Relaxed crystal structures

Ba4Ti3O10 (Fmm2), relaxed in r2SCAN:
{"group": "Fmm2", "cell": {"a": 5.702, "b": 29.161, "c": 5.723}, "sites": [["Ba", "8c", 0, 0.0677, 0], ["Ba", "8c", 0, 0.2015, 0.0015], ["Ti", "4a", 0, 0, 0.4856], ["Ti", "8c", 0, 0.1374, 0.4878], ["O", "8c", 0, 0.068, 0.5159], ["O", "8c", 0, 0.2036, 0.5151], ["O", "8d", 0.244, 0, 0.2691], ["O", "16e", 0.2446, 0.1369, 0.2669]]}

HfTiO4 (Cmm2), relaxed in r2SCAN:
{"group": "Cmm2", "cell": {"a": 6.59, "b": 6.738, "c": 3.134}, "sites": [["Ti", "2a", 0, 0, 0.055], ["Hf", "2b", 0, 0.5, 0.4885], ["O", "4d", 0.2951, 0, -0.0144], ["O", "4e", 0, 0.1893, 0.4816]]}

TiSnO4 (I-4m2), relaxed in r2SCAN:
{"group": "I-4m2", "cell": {"a": 3.853, "c": 10.197}, "sites": [["Ti", "2a", 0, 0, 0], ["Sn", "2c", 0, 0.5, 0.25], ["O", "4e", 0, 0, 0.1953], ["O", "4f", 0, 0.5, 0.0424]]}

TiSnO4 (Cmmm), relaxed in r2SCAN:
{"group": "Cmmm", "cell": {"a": 6.61, "b": 6.611, "c": 9.272}, "sites": [["Ti", "2a", 0, 0, 0], ["Ti", "4l", 0, 0.5, 0.1573], ["Sn", "4k", 0, 0, 0.3261], ["Sn", "2c", 0.5, 0, 0.5], ["O", "4g", 0.3064, 0, 0], ["O", "8n", 0, 0.1992, 0.1545], ["O", "8o", 0.3091, 0, 0.3226], ["O", "4j", 0, 0.1941, 0.5]]}
